Relaxed point defects in Ge4SeS3 (P-1)

Each is one defect in a periodic cell, named by the atoms that it adds and removes. Nearby atoms may have rearranged, and its site needn't be the most stable one. Unless it was free, the lattice is the bulk crystal's, which may come from another functional.

Fe in place of one Ge atom (FeGe31S24Se8, atomic moments summing to 3.7 μB), relaxed in r2SCAN+rVV10:
64
Lattice="-11.5448 -0.063 -0.0002 -3.5137 2.8246 -10.6598 -3.4232 -11.3331 -0.0014" pbc="T T T"
Fe -7.313 -7.026 -9.808
Ge -12.542 -7.493 -9.38
Ge -16.066 -4.606 -9.424
Ge -13.728 -1.854 -9.412
Ge -8.002 -1.755 -9.388
Ge -5.74 1.1 -9.422
Ge -10.265 -4.632 -9.341
Ge -11.374 0.97 -9.335
S -6.891 -4.84 -9.154
S -14.904 -7.941 -9.115
S -9.377 -7.86 -9.144
S -4.574 -2.145 -9.085
S -13.767 0.531 -9.107
S -12.635 -5.073 -9.042
S -10.368 -2.217 -9.041
S -8.101 0.647 -9.049
Se -6.388 -7.786 -7.541
S -15.548 -5.089 -7.064
S -5.158 0.669 -7.071
S -9.726 -5.071 -7.006
S -10.916 0.568 -6.955
Se -12.141 -7.87 -6.886
Se -13.281 -2.226 -6.912
Se -7.502 -2.161 -6.91
Ge -15.542 -7.488 -6.828
Ge -9.599 -7.478 -6.754
Ge -7.342 -4.719 -6.771
Ge -2.817 1.146 -6.82
Ge -13.184 -4.76 -6.689
Ge -10.78 -1.833 -6.673
Ge -5 -1.722 -6.721
Ge -8.547 0.941 -6.667
Ge -13.459 -6.826 -3.952
Ge -5.309 -3.877 -3.961
Ge -8.832 -1.139 -3.978
Ge -15.638 -9.591 -3.873
Ge -9.894 -9.533 -3.936
Ge -7.686 -6.787 -3.925
Ge -11.1 -3.857 -3.929
Ge -3.061 -1.081 -3.947
Se -10.971 -6.385 -3.706
Se -5.185 -6.408 -3.707
S -8.721 -3.538 -3.656
Se -6.33 -0.721 -3.723
S -13.297 -9.217 -3.56
S -7.524 -9.178 -3.604
S -2.945 -3.48 -3.637
Se -12.109 -0.76 -3.61
S -10.412 -9.237 -1.558
S -13.867 -6.373 -1.581
S -8.113 -6.374 -1.574
S -5.827 -3.556 -1.599
S -9.197 -0.764 -1.585
S -3.505 -0.701 -1.57
S -11.574 -3.553 -1.538
S -4.62 -9.195 -1.429
Ge -8.214 -3.96 -1.293
Ge -2.427 -3.897 -1.26
Ge -12.756 -9.709 -1.207
Ge -7.066 -9.639 -1.219
Ge -10.486 -6.818 -1.211
Ge -4.681 -6.724 -1.176
Ge -5.882 -1.151 -1.225
Ge -11.547 -1.167 -1.121

Fe in place of one Ge atom (FeGe31S24Se8, charge +2, atomic moments summing to 3.7 μB), loosely relaxed in r2SCAN+rVV10:
64
Lattice="-11.5448 -0.063 -0.0002 -3.5137 2.8246 -10.6598 -3.4232 -11.3331 -0.0014" pbc="T T T"
Fe -7.346 -7.027 -9.81
Ge -12.543 -7.484 -9.355
Ge -16.032 -4.626 -9.41
Ge -13.718 -1.857 -9.39
Ge -8.034 -1.762 -9.421
Ge -5.734 1.052 -9.424
Ge -10.303 -4.616 -9.348
Ge -11.352 0.959 -9.319
S -6.92 -4.87 -9.153
S -14.898 -7.944 -9.118
S -9.372 -7.852 -9.131
S -4.566 -2.176 -9.089
S -13.752 0.535 -9.118
S -12.66 -5.067 -9.03
S -10.396 -2.211 -9.032
S -8.087 0.64 -9.036
Se -6.395 -7.804 -7.572
S -5.161 0.629 -7.065
S -15.577 -5.091 -7.043
S -9.746 -5.067 -6.963
Se -13.302 -2.203 -6.891
Se -7.506 -2.177 -6.919
S -10.923 0.592 -6.923
Se -12.133 -7.847 -6.838
Ge -15.538 -7.49 -6.838
Ge -7.38 -4.708 -6.764
Ge -2.826 1.103 -6.841
Ge -9.617 -7.445 -6.738
Ge -13.208 -4.745 -6.661
Ge -4.999 -1.764 -6.728
Ge -8.553 0.953 -6.653
Ge -10.79 -1.811 -6.65
Ge -5.311 -3.881 -3.957
Ge -8.807 -1.146 -3.989
Ge -15.612 -9.608 -3.866
Ge -9.872 -9.543 -3.947
Ge -13.457 -6.804 -3.936
Ge -7.68 -6.788 -3.929
Ge -11.083 -3.858 -3.931
Ge -3.069 -1.072 -3.939
Se -10.968 -6.384 -3.693
Se -5.189 -6.418 -3.722
S -8.702 -3.54 -3.651
S -2.954 -3.472 -3.656
Se -6.307 -0.726 -3.717
S -13.275 -9.205 -3.585
S -7.501 -9.174 -3.637
Se -12.104 -0.777 -3.646
S -10.409 -9.227 -1.562
S -13.882 -6.357 -1.574
S -8.104 -6.384 -1.578
S -5.809 -3.56 -1.595
S -9.185 -0.756 -1.6
S -3.496 -0.695 -1.57
S -11.573 -3.518 -1.54
S -4.616 -9.199 -1.416
Ge -12.754 -9.705 -1.259
Ge -8.201 -3.96 -1.289
Ge -2.431 -3.874 -1.276
Ge -7.063 -9.629 -1.249
Ge -10.481 -6.809 -1.216
Ge -4.687 -6.719 -1.187
Ge -5.869 -1.152 -1.212
Ge -11.534 -1.147 -1.173

Fe in place of one Ge atom (FeGe31S24Se8, charge +4, atomic moments summing to 3.7 μB), relaxed in r2SCAN+rVV10:
64
Lattice="-11.5448 -0.063 -0.0002 -3.5137 2.8246 -10.6598 -3.4232 -11.3331 -0.0014" pbc="T T T"
Ge -6.898 -7.491 -9.527
Ge -15.998 -4.603 -9.479
Ge -13.785 -1.685 -9.512
Ge -12.619 -7.465 -9.418
Ge -11.458 1.06 -9.357
S -6.893 -5.043 -9.313
Ge -10.223 -4.74 -9.309
Ge -7.885 -1.937 -9.271
Ge -5.646 0.918 -9.325
S -9.228 -7.996 -9.075
S -4.569 -2.161 -9.056
S -14.981 -7.869 -9.046
S -12.607 -5.075 -9.006
S -10.249 -2.339 -8.985
S -13.841 0.708 -9.001
S -7.984 0.447 -8.929
S -15.534 -5.012 -7.077
Fe -7.35 -5.002 -7.137
Se -12.126 -7.937 -6.953
Se -6.429 -7.524 -6.967
S -9.625 -5.236 -6.972
Se -13.233 -2.16 -7.016
S -10.906 0.551 -7.008
S -5.127 0.551 -6.959
Se -7.322 -2.566 -6.819
Ge -9.625 -7.627 -6.701
Ge -15.435 -7.378 -6.702
Ge -13.171 -4.666 -6.669
Ge -4.882 -1.868 -6.659
Ge -10.753 -1.821 -6.674
Ge -8.577 0.904 -6.612
Ge -2.838 1.077 -6.63
Ge -15.723 -9.481 -3.998
Ge -9.944 -9.528 -3.993
Ge -13.484 -6.727 -3.955
Ge -11.075 -3.848 -3.951
Ge -8.851 -1.14 -3.969
Ge -3.103 -1.034 -3.992
Ge -7.762 -6.723 -3.915
Ge -5.353 -3.77 -3.934
Se -5.244 -6.307 -3.769
Se -12.16 -0.679 -3.756
S -13.367 -9.116 -3.671
S -7.599 -9.116 -3.676
S -2.97 -3.423 -3.702
Se -6.389 -0.703 -3.668
Se -10.992 -6.348 -3.65
S -8.728 -3.503 -3.585
S -10.461 -9.183 -1.627
S -4.691 -9.119 -1.648
S -13.93 -6.291 -1.625
S -11.649 -3.474 -1.612
S -5.804 -3.521 -1.56
S -9.33 -0.649 -1.641
S -3.518 -0.641 -1.632
S -8.114 -6.345 -1.549
Ge -12.84 -9.579 -1.326
Ge -7.064 -9.557 -1.309
Ge -4.75 -6.7 -1.283
Ge -2.499 -3.813 -1.339
Ge -11.688 -1.078 -1.282
Ge -10.47 -6.81 -1.172
Ge -8.18 -3.925 -1.219
Ge -5.854 -1.12 -1.174

Fe in place of one Ge atom (FeGe31S24Se8, charge -2, atomic moments summing to 3.7 μB), relaxed in r2SCAN+rVV10:
64
Lattice="-11.5448 -0.063 -0.0002 -3.5137 2.8246 -10.6598 -3.4232 -11.3331 -0.0014" pbc="T T T"
Fe -7.166 -7.1 -10.134
Ge -16.062 -4.621 -9.478
Ge -13.735 -1.816 -9.465
Ge -12.516 -7.517 -9.391
Ge -7.967 -1.779 -9.416
Ge -5.715 1.129 -9.438
Ge -10.228 -4.658 -9.344
Ge -11.377 0.973 -9.337
S -9.288 -7.848 -9.184
S -6.869 -4.912 -9.217
S -14.888 -7.952 -9.075
S -4.56 -2.135 -9.093
S -13.775 0.563 -9.084
S -8.093 0.617 -9.053
S -12.6 -5.095 -9.025
S -10.339 -2.242 -9.032
Se -6.361 -7.782 -7.429
S -15.533 -5.104 -7.088
S -5.154 0.679 -7.071
S -9.667 -5.111 -7.027
S -10.917 0.548 -6.955
Se -12.095 -7.893 -6.893
Se -13.268 -2.235 -6.924
Se -7.47 -2.176 -6.928
Ge -15.521 -7.507 -6.757
Ge -9.527 -7.532 -6.806
Ge -7.281 -4.754 -6.841
Ge -2.809 1.15 -6.751
Ge -13.185 -4.766 -6.678
Ge -10.779 -1.848 -6.665
Ge -4.981 -1.71 -6.731
Ge -8.537 0.926 -6.686
Ge -7.671 -6.732 -4.014
Ge -5.307 -3.782 -3.976
Ge -15.701 -9.564 -3.888
Ge -9.959 -9.472 -3.896
Ge -13.447 -6.945 -3.882
Ge -8.888 -1.125 -3.911
Ge -3.023 -1.048 -3.897
Se -10.944 -6.5 -3.751
Se -5.169 -6.313 -3.777
Ge -11.154 -3.942 -3.842
Se -6.379 -0.704 -3.753
S -7.537 -9.128 -3.742
S -8.754 -3.534 -3.647
S -2.95 -3.449 -3.628
S -13.398 -9.295 -3.358
Se -12.119 -0.691 -3.422
S -10.245 -9.248 -1.57
S -13.913 -6.402 -1.568
S -8.065 -6.356 -1.639
S -5.832 -3.506 -1.615
S -3.58 -0.598 -1.579
S -4.829 -9.046 -1.55
S -11.572 -3.716 -1.538
S -9.154 -0.829 -1.479
Ge -7.267 -9.49 -1.334
Ge -10.442 -6.919 -1.256
Ge -4.768 -6.66 -1.251
Ge -8.211 -3.965 -1.311
Ge -2.344 -3.926 -1.258
Ge -5.926 -1.085 -1.266
Ge -13.102 -9.918 -0.908
Ge -11.438 -0.87 -0.863

Fe in place of one Ge atom (FeGe31S24Se8, charge -1, atomic moments summing to 3 μB), loosely relaxed in r2SCAN+rVV10:
64
Lattice="-11.5448 -0.063 -0.0002 -3.5137 2.8246 -10.6598 -3.4232 -11.3331 -0.0014" pbc="T T T"
Fe -7.202 -7.131 -10.018
Ge -16.104 -4.606 -9.455
Ge -12.483 -7.523 -9.376
Ge -13.723 -1.854 -9.412
Ge -7.989 -1.796 -9.399
Ge -5.745 1.149 -9.435
Ge -10.222 -4.665 -9.334
Ge -11.343 0.951 -9.321
S -9.35 -7.844 -9.179
S -6.891 -4.868 -9.217
S -14.854 -7.967 -9.096
S -4.561 -2.13 -9.09
S -13.744 0.519 -9.09
S -12.595 -5.1 -9.03
S -10.358 -2.249 -9.028
S -8.11 0.607 -9.05
Se -6.351 -7.804 -7.637
S -15.551 -5.107 -7.093
S -5.163 0.685 -7.084
S -9.69 -5.104 -7.011
Se -12.097 -7.898 -6.87
Se -13.269 -2.253 -6.907
Se -7.476 -2.174 -6.912
S -10.913 0.545 -6.939
Ge -15.548 -7.509 -6.82
Ge -9.54 -7.522 -6.801
Ge -7.299 -4.747 -6.849
Ge -2.818 1.17 -6.813
Ge -13.195 -4.789 -6.696
Ge -10.771 -1.856 -6.662
Ge -4.991 -1.703 -6.735
Ge -8.534 0.92 -6.673
Ge -7.707 -6.764 -3.953
Ge -5.307 -3.852 -3.976
Ge -15.68 -9.57 -3.851
Ge -9.949 -9.503 -3.909
Ge -13.476 -6.838 -3.928
Ge -11.127 -3.846 -3.876
Ge -8.855 -1.127 -3.95
Ge -3.047 -1.064 -3.935
Se -10.988 -6.383 -3.699
Se -5.197 -6.384 -3.734
Se -6.352 -0.7 -3.727
S -7.561 -9.156 -3.627
S -8.737 -3.526 -3.646
S -2.942 -3.467 -3.631
S -13.339 -9.214 -3.489
Se -12.12 -0.731 -3.521
S -13.891 -6.354 -1.573
S -8.122 -6.367 -1.589
S -5.836 -3.536 -1.614
S -9.194 -0.767 -1.552
S -3.528 -0.677 -1.573
S -10.436 -9.222 -1.536
S -4.679 -9.149 -1.459
S -11.581 -3.535 -1.504
Ge -8.219 -3.961 -1.292
Ge -7.11 -9.605 -1.238
Ge -10.505 -6.814 -1.2
Ge -4.714 -6.702 -1.185
Ge -2.419 -3.877 -1.244
Ge -5.897 -1.13 -1.23
Ge -12.831 -9.736 -1.11
Ge -11.53 -1.06 -0.986

Fe in place of one Ge atom (FeGe31S24Se8, charge +1, atomic moments summing to 4.4 μB), relaxed in r2SCAN+rVV10:
64
Lattice="-11.5448 -0.063 -0.0002 -3.5137 2.8246 -10.6598 -3.4232 -11.3331 -0.0014" pbc="T T T"
Fe -7.352 -7.007 -9.8
Ge -12.555 -7.482 -9.374
Ge -16.038 -4.608 -9.405
Ge -10.303 -4.606 -9.35
Ge -13.718 -1.852 -9.395
Ge -8.021 -1.747 -9.406
Ge -5.734 1.065 -9.423
Ge -11.358 0.964 -9.33
S -6.927 -4.859 -9.153
S -14.905 -7.942 -9.11
S -9.367 -7.835 -9.135
S -4.572 -2.159 -9.082
S -13.752 0.536 -9.104
S -12.66 -5.064 -9.037
S -10.386 -2.202 -9.039
S -8.09 0.657 -9.046
Se -6.388 -7.792 -7.593
S -5.161 0.667 -7.074
S -15.57 -5.087 -7.05
S -9.749 -5.059 -6.987
Se -12.118 -7.86 -6.876
Se -13.284 -2.222 -6.9
Se -7.503 -2.176 -6.919
S -10.915 0.579 -6.946
Ge -15.538 -7.492 -6.825
Ge -7.377 -4.713 -6.756
Ge -2.814 1.131 -6.824
Ge -9.608 -7.449 -6.728
Ge -13.197 -4.753 -6.672
Ge -10.78 -1.825 -6.659
Ge -4.997 -1.73 -6.715
Ge -8.546 0.942 -6.657
Ge -5.312 -3.881 -3.956
Ge -8.81 -1.154 -3.993
Ge -15.632 -9.589 -3.873
Ge -9.878 -9.553 -3.939
Ge -13.459 -6.818 -3.949
Ge -7.689 -6.792 -3.913
Ge -11.088 -3.86 -3.936
Ge -3.064 -1.078 -3.938
Se -10.973 -6.387 -3.698
Se -5.187 -6.416 -3.72
S -8.708 -3.548 -3.66
Se -6.313 -0.736 -3.726
S -13.288 -9.216 -3.565
S -7.51 -9.185 -3.616
S -2.949 -3.48 -3.637
Se -12.101 -0.757 -3.615
S -10.413 -9.238 -1.56
S -13.878 -6.369 -1.581
S -8.115 -6.384 -1.567
S -5.819 -3.563 -1.593
S -9.181 -0.777 -1.602
S -3.495 -0.698 -1.562
S -11.572 -3.538 -1.541
S -4.611 -9.199 -1.424
Ge -8.209 -3.963 -1.293
Ge -2.428 -3.89 -1.269
Ge -12.747 -9.728 -1.239
Ge -7.066 -9.634 -1.237
Ge -10.487 -6.817 -1.212
Ge -4.691 -6.717 -1.204
Ge -11.525 -1.167 -1.156
Ge -5.873 -1.154 -1.219

Fe in place of one Ge atom (FeGe31S24Se8, charge +3, atomic moments summing to 4.4 μB), relaxed in r2SCAN+rVV10:
64
Lattice="-11.5448 -0.063 -0.0002 -3.5137 2.8246 -10.6598 -3.4232 -11.3331 -0.0014" pbc="T T T"
Ge -6.865 -7.501 -9.505
Ge -13.772 -1.684 -9.479
Ge -12.6 -7.471 -9.414
Ge -15.967 -4.605 -9.449
S -6.848 -5.054 -9.29
Ge -10.208 -4.735 -9.315
Ge -7.881 -1.942 -9.29
Ge -5.623 0.916 -9.312
Ge -11.444 1.059 -9.347
S -9.196 -8 -9.064
S -14.961 -7.871 -9.022
S -12.586 -5.082 -8.988
S -10.247 -2.338 -8.987
S -4.555 -2.161 -9.032
S -13.826 0.713 -8.968
S -7.969 0.438 -8.94
S -15.514 -5.019 -7.05
Fe -7.336 -4.984 -7.119
Se -12.089 -7.946 -6.957
S -9.608 -5.231 -6.977
Se -13.217 -2.168 -6.992
S -10.887 0.543 -7.007
Se -6.4 -7.531 -6.95
S -5.121 0.557 -6.945
Se -7.332 -2.549 -6.828
Ge -9.594 -7.625 -6.687
Ge -15.405 -7.385 -6.672
Ge -13.149 -4.668 -6.651
Ge -10.737 -1.827 -6.668
Ge -4.887 -1.863 -6.625
Ge -8.552 0.888 -6.621
Ge -2.83 1.087 -6.593
Ge -15.721 -9.491 -3.98
Ge -9.942 -9.529 -3.993
Ge -13.484 -6.749 -3.959
Ge -8.869 -1.138 -3.965
Ge -3.103 -1.035 -3.981
Ge -7.74 -6.726 -3.933
Ge -11.094 -3.854 -3.942
Ge -5.354 -3.789 -3.949
S -7.592 -9.122 -3.657
Se -5.23 -6.321 -3.725
S -2.977 -3.428 -3.662
Se -12.163 -0.684 -3.697
Se -6.401 -0.704 -3.681
S -13.363 -9.134 -3.641
Se -10.998 -6.355 -3.649
S -8.75 -3.503 -3.584
S -10.458 -9.183 -1.628
S -4.691 -9.13 -1.628
S -13.916 -6.307 -1.624
S -8.122 -6.346 -1.565
S -11.643 -3.496 -1.6
S -5.828 -3.516 -1.577
S -9.32 -0.659 -1.629
S -3.531 -0.638 -1.624
Ge -12.831 -9.591 -1.304
Ge -7.067 -9.562 -1.303
Ge -4.731 -6.719 -1.268
Ge -2.491 -3.838 -1.315
Ge -10.476 -6.808 -1.181
Ge -8.197 -3.927 -1.233
Ge -11.672 -1.103 -1.242
Ge -5.873 -1.117 -1.202

Fe in place of one Ge atom (FeGe31S24Se8, charge -4, atomic moments summing to 2.2 μB), loosely relaxed in r2SCAN+rVV10:
64
Lattice="-11.5448 -0.063 -0.0002 -3.5137 2.8246 -10.6598 -3.4232 -11.3331 -0.0014" pbc="T T T"
Fe -7.291 -7.136 -10.224
Ge -16.097 -4.629 -9.488
Ge -12.517 -7.532 -9.42
Ge -10.231 -4.664 -9.365
Ge -13.739 -1.826 -9.428
Ge -7.969 -1.776 -9.428
Ge -11.382 0.967 -9.365
Ge -5.694 1.162 -9.434
S -9.328 -7.822 -9.154
S -6.878 -4.955 -9.225
S -14.893 -7.959 -9.058
S -12.609 -5.1 -9.054
S -4.576 -2.101 -9.075
S -10.337 -2.251 -9.024
S -13.758 0.539 -9.026
S -8.095 0.626 -9.033
Se -6.35 -7.816 -7.287
S -15.54 -5.121 -7.09
S -9.679 -5.098 -7.038
S -10.918 0.546 -6.968
S -5.162 0.703 -7.036
Se -12.112 -7.898 -6.914
Ge -7.282 -4.765 -6.862
Se -13.271 -2.262 -6.911
Se -7.472 -2.189 -6.942
Ge -9.56 -7.519 -6.783
Ge -15.522 -7.513 -6.686
Ge -13.184 -4.801 -6.694
Ge -4.987 -1.688 -6.725
Ge -8.554 0.92 -6.652
Ge -10.782 -1.842 -6.64
Ge -2.807 1.13 -6.645
Ge -15.655 -9.577 -3.965
Ge -13.447 -6.945 -3.988
Ge -7.66 -6.734 -4.049
Ge -5.293 -3.767 -3.981
Ge -9.928 -9.492 -3.93
Ge -11.146 -3.979 -3.87
Ge -2.993 -1.022 -3.919
S -7.49 -9.135 -3.786
Se -10.921 -6.53 -3.799
Se -5.157 -6.313 -3.799
Ge -8.968 -1.087 -3.773
Se -6.415 -0.721 -3.755
S -8.756 -3.541 -3.675
S -2.934 -3.435 -3.64
S -13.383 -9.243 -3.541
Se -12.114 -0.681 -3.472
S -8.055 -6.356 -1.664
S -10.189 -9.279 -1.625
S -13.902 -6.419 -1.615
S -11.548 -3.753 -1.585
S -5.844 -3.488 -1.626
S -3.579 -0.587 -1.594
S -4.777 -9.063 -1.541
Ge -7.208 -9.471 -1.379
S -9.152 -0.832 -1.405
Ge -10.43 -6.969 -1.307
Ge -4.747 -6.671 -1.295
Ge -2.308 -3.951 -1.291
Ge -8.244 -3.944 -1.345
Ge -5.928 -1.055 -1.281
Ge -11.429 -0.73 -0.673
Ge -13.18 -9.827 -0.522

Fe in place of one Ge atom (FeGe31S24Se8, charge -3, atomic moments summing to 2.9 μB), loosely relaxed in r2SCAN+rVV10:
64
Lattice="-11.5448 -0.063 -0.0002 -3.5137 2.8246 -10.6598 -3.4232 -11.3331 -0.0014" pbc="T T T"
Fe -7.191 -7.123 -10.114
Ge -16.075 -4.617 -9.54
Ge -5.716 1.123 -9.49
Ge -12.482 -7.557 -9.376
Ge -13.719 -1.837 -9.444
Ge -7.957 -1.793 -9.424
S -6.887 -4.86 -9.257
Ge -10.213 -4.683 -9.341
Ge -11.344 0.934 -9.323
S -9.347 -7.851 -9.209
S -14.859 -7.995 -9.059
S -4.548 -2.112 -9.098
S -13.734 0.528 -9.057
S -8.111 0.604 -9.054
S -12.583 -5.128 -9.02
S -10.327 -2.267 -9.025
Se -6.367 -7.779 -7.521
S -15.523 -5.125 -7.126
S -5.147 0.689 -7.096
S -9.637 -5.129 -7.034
Se -12.085 -7.917 -6.875
Ge -7.239 -4.757 -6.884
Se -13.26 -2.272 -6.908
Se -7.464 -2.174 -6.921
S -10.901 0.517 -6.933
Ge -9.505 -7.559 -6.828
Ge -15.535 -7.515 -6.775
Ge -2.81 1.163 -6.764
Ge -13.182 -4.803 -6.679
Ge -10.764 -1.877 -6.658
Ge -4.979 -1.696 -6.743
Ge -8.519 0.899 -6.688
Ge -7.674 -6.719 -4.012
Ge -5.319 -3.756 -3.97
Ge -9.947 -9.465 -3.906
Ge -13.452 -6.954 -3.88
Ge -3.02 -1.033 -3.886
Ge -15.735 -9.532 -3.842
S -7.512 -9.114 -3.751
Se -10.947 -6.516 -3.78
Se -5.175 -6.293 -3.779
Ge -11.17 -3.955 -3.829
Ge -8.921 -1.097 -3.847
Se -6.386 -0.698 -3.765
S -8.768 -3.527 -3.65
S -2.958 -3.44 -3.623
Se -12.135 -0.657 -3.372
S -13.419 -9.287 -3.329
S -10.207 -9.243 -1.597
S -13.924 -6.408 -1.568
S -8.071 -6.34 -1.647
S -5.853 -3.474 -1.617
S -3.591 -0.583 -1.578
S -4.829 -9.028 -1.493
S -11.557 -3.766 -1.543
S -9.148 -0.834 -1.455
Ge -7.266 -9.473 -1.333
Ge -10.446 -6.929 -1.28
Ge -8.233 -3.937 -1.322
Ge -2.311 -3.932 -1.26
Ge -5.956 -1.047 -1.278
Ge -4.782 -6.653 -1.25
Ge -13.157 -9.879 -0.866
Ge -11.474 -0.733 -0.795

Fe in place of one Ge atom (FeGe31S24Se8, charge +1, atomic moments summing to 4.5 μB), relaxed in HSE06:
64
Lattice="-11.5448 -0.063 -0.0002 -3.5137 2.8246 -10.6598 -3.4232 -11.3331 -0.0014" pbc="T T T"
Ge -6.821 -7.357 -9.495
Ge -12.668 -7.338 -9.47
Ge -16.058 -4.613 -9.372
Ge -10.401 -4.591 -9.434
Ge -13.792 -1.774 -9.423
Ge -8.021 -1.779 -9.445
Ge -11.443 1.048 -9.396
Ge -5.709 1.025 -9.444
S -9.255 -7.82 -9.271
S -14.981 -7.861 -9.111
S -6.901 -4.967 -9.081
S -10.406 -2.224 -9.11
S -4.624 -2.141 -9.069
S -13.825 0.638 -9.099
S -8.075 0.629 -9.09
S -12.759 -4.965 -9.049
S -9.811 -5.018 -7.125
S -5.174 0.681 -7.08
Se -12.166 -7.827 -7.035
Se -6.402 -7.794 -7.002
S -15.582 -5.066 -7.011
Se -7.546 -2.155 -6.953
S -10.922 0.588 -7.05
Se -13.323 -2.168 -6.932
Ge -9.693 -7.39 -6.803
Ge -2.81 1.021 -6.767
Ge -15.447 -7.451 -6.728
Ge -13.219 -4.689 -6.669
Ge -7.436 -4.68 -6.728
Ge -10.814 -1.807 -6.719
Ge -5.053 -1.708 -6.713
Ge -8.57 0.97 -6.731
Ge -13.463 -6.801 -4.005
Ge -11.104 -3.863 -4
Ge -5.336 -3.881 -3.958
Ge -8.829 -1.098 -3.986
Ge -15.678 -9.576 -3.941
Ge -3.062 -1.115 -3.945
Ge -9.74 -9.531 -3.794
Ge -7.654 -6.945 -3.787
Se -10.962 -6.393 -3.804
Se -12.105 -0.763 -3.752
S -13.311 -9.202 -3.715
Se -5.189 -6.413 -3.675
S -8.737 -3.495 -3.68
S -2.96 -3.513 -3.678
Se -6.313 -0.72 -3.688
S -7.492 -9.212 -2.986
S -10.502 -9.172 -1.555
S -13.835 -6.406 -1.623
S -11.582 -3.578 -1.632
S -5.855 -3.564 -1.6
S -9.27 -0.69 -1.624
S -4.459 -9.216 -1.52
S -8.182 -6.276 -1.55
S -3.445 -0.874 -1.52
Ge -12.861 -9.604 -1.352
Ge -10.56 -6.748 -1.298
Ge -8.266 -3.883 -1.322
Ge -2.416 -3.936 -1.325
Ge -11.616 -1.177 -1.27
Ge -4.629 -6.785 -1.203
Ge -5.868 -1.189 -1.213
Fe -6.531 -10.022 -0.947

Fe in place of one Ge atom (FeGe31S24Se8, atomic moments summing to 3.7 μB), loosely relaxed in HSE06:
64
Lattice="-11.5448 -0.063 -0.0002 -3.5137 2.8246 -10.6598 -3.4232 -11.3331 -0.0014" pbc="T T T"
Ge -12.668 -7.372 -9.463
Ge -6.82 -7.354 -9.512
Ge -5.713 1.035 -9.453
Ge -16.053 -4.615 -9.372
Ge -10.373 -4.582 -9.43
Ge -13.792 -1.775 -9.422
Ge -8.024 -1.766 -9.443
Ge -11.448 1.041 -9.395
S -9.242 -7.826 -9.255
S -14.988 -7.87 -9.1
S -12.742 -4.978 -9.052
S -6.892 -4.965 -9.073
S -10.41 -2.21 -9.098
S -4.618 -2.148 -9.061
S -13.83 0.631 -9.085
S -8.082 0.642 -9.081
S -9.798 -5.016 -7.106
S -5.177 0.675 -7.075
Se -12.159 -7.833 -7.009
Se -6.399 -7.801 -7.005
S -15.566 -5.069 -7.017
S -10.922 0.593 -7.04
Se -13.321 -2.176 -6.933
Se -7.551 -2.159 -6.947
Ge -9.677 -7.397 -6.803
Ge -15.446 -7.457 -6.719
Ge -13.205 -4.698 -6.68
Ge -7.429 -4.683 -6.716
Ge -10.816 -1.797 -6.712
Ge -5.057 -1.711 -6.701
Ge -8.568 0.969 -6.716
Ge -2.815 1.016 -6.746
Ge -13.443 -6.807 -3.997
Ge -5.338 -3.892 -3.957
Ge -11.114 -3.844 -3.988
Ge -8.846 -1.087 -3.968
Ge -15.672 -9.537 -3.91
Ge -3.11 -1.125 -3.905
Ge -9.762 -9.52 -3.836
Ge -7.657 -6.937 -3.844
Se -10.953 -6.367 -3.792
S -13.281 -9.202 -3.694
Se -5.184 -6.412 -3.695
S -8.751 -3.489 -3.671
S -2.961 -3.54 -3.681
Se -12.146 -0.74 -3.726
Se -6.339 -0.713 -3.688
S -7.494 -9.215 -3.151
S -10.469 -9.178 -1.563
S -13.818 -6.399 -1.626
S -8.167 -6.298 -1.57
S -11.596 -3.56 -1.624
S -5.861 -3.585 -1.604
S -9.291 -0.684 -1.613
S -4.42 -9.166 -1.528
S -3.491 -0.925 -1.521
Ge -12.845 -9.591 -1.332
Ge -10.539 -6.765 -1.294
Ge -8.255 -3.908 -1.322
Ge -2.432 -3.935 -1.334
Ge -11.642 -1.156 -1.274
Ge -4.616 -6.808 -1.223
Ge -5.845 -1.202 -1.217
Fe -6.581 -9.979 -0.983

Fe in place of one Ge atom (FeGe31S24Se8, charge -1, atomic moments summing to 3 μB), relaxed in HSE06:
64
Lattice="-11.5448 -0.063 -0.0002 -3.5137 2.8246 -10.6598 -3.4232 -11.3331 -0.0014" pbc="T T T"
Ge -12.564 -7.32 -9.622
Ge -6.781 -7.386 -9.51
Ge -10.368 -4.631 -9.519
Ge -5.68 1.021 -9.451
Ge -16.031 -4.628 -9.377
Ge -13.781 -1.771 -9.424
Ge -8.016 -1.792 -9.449
Ge -11.428 1.062 -9.422
S -9.182 -7.865 -9.212
S -14.95 -7.863 -9.144
S -12.731 -4.962 -9.09
S -6.864 -4.986 -9.079
S -10.395 -2.219 -9.12
S -4.607 -2.161 -9.051
S -13.82 0.632 -9.083
S -8.058 0.618 -9.094
S -9.777 -5.056 -7.17
Se -12.11 -7.829 -7.127
S -10.91 0.6 -7.068
S -5.159 0.657 -7.062
Se -6.359 -7.811 -6.998
S -15.533 -5.091 -7.03
Se -13.301 -2.177 -6.944
Se -7.543 -2.167 -6.949
Ge -15.385 -7.491 -6.775
Ge -9.636 -7.434 -6.816
Ge -10.79 -1.795 -6.751
Ge -13.172 -4.706 -6.715
Ge -7.432 -4.699 -6.735
Ge -5.046 -1.728 -6.692
Ge -8.557 0.995 -6.747
Ge -2.791 1 -6.743
Ge -13.468 -6.789 -3.989
Ge -11.125 -3.832 -3.981
Ge -8.852 -1.063 -3.957
Ge -5.349 -3.912 -3.934
Ge -15.757 -9.517 -3.838
Ge -9.757 -9.507 -3.817
Ge -7.662 -6.98 -3.828
Se -10.966 -6.36 -3.803
Ge -3.153 -1.086 -3.833
S -13.348 -9.177 -3.684
Se -5.18 -6.433 -3.679
S -8.765 -3.463 -3.664
S -2.982 -3.519 -3.666
Se -12.178 -0.732 -3.729
Se -6.348 -0.71 -3.657
S -7.549 -9.198 -3.038
S -10.527 -9.142 -1.565
S -13.819 -6.395 -1.625
S -8.195 -6.28 -1.574
S -5.872 -3.603 -1.594
S -11.619 -3.538 -1.626
S -9.33 -0.653 -1.615
S -4.479 -9.198 -1.48
S -3.479 -0.908 -1.473
Ge -12.906 -9.56 -1.325
Ge -10.573 -6.734 -1.298
Ge -8.266 -3.899 -1.315
Ge -2.454 -3.927 -1.327
Ge -11.685 -1.125 -1.284
Ge -4.623 -6.856 -1.205
Ge -5.802 -1.206 -1.187
Fe -6.698 -9.939 -0.789
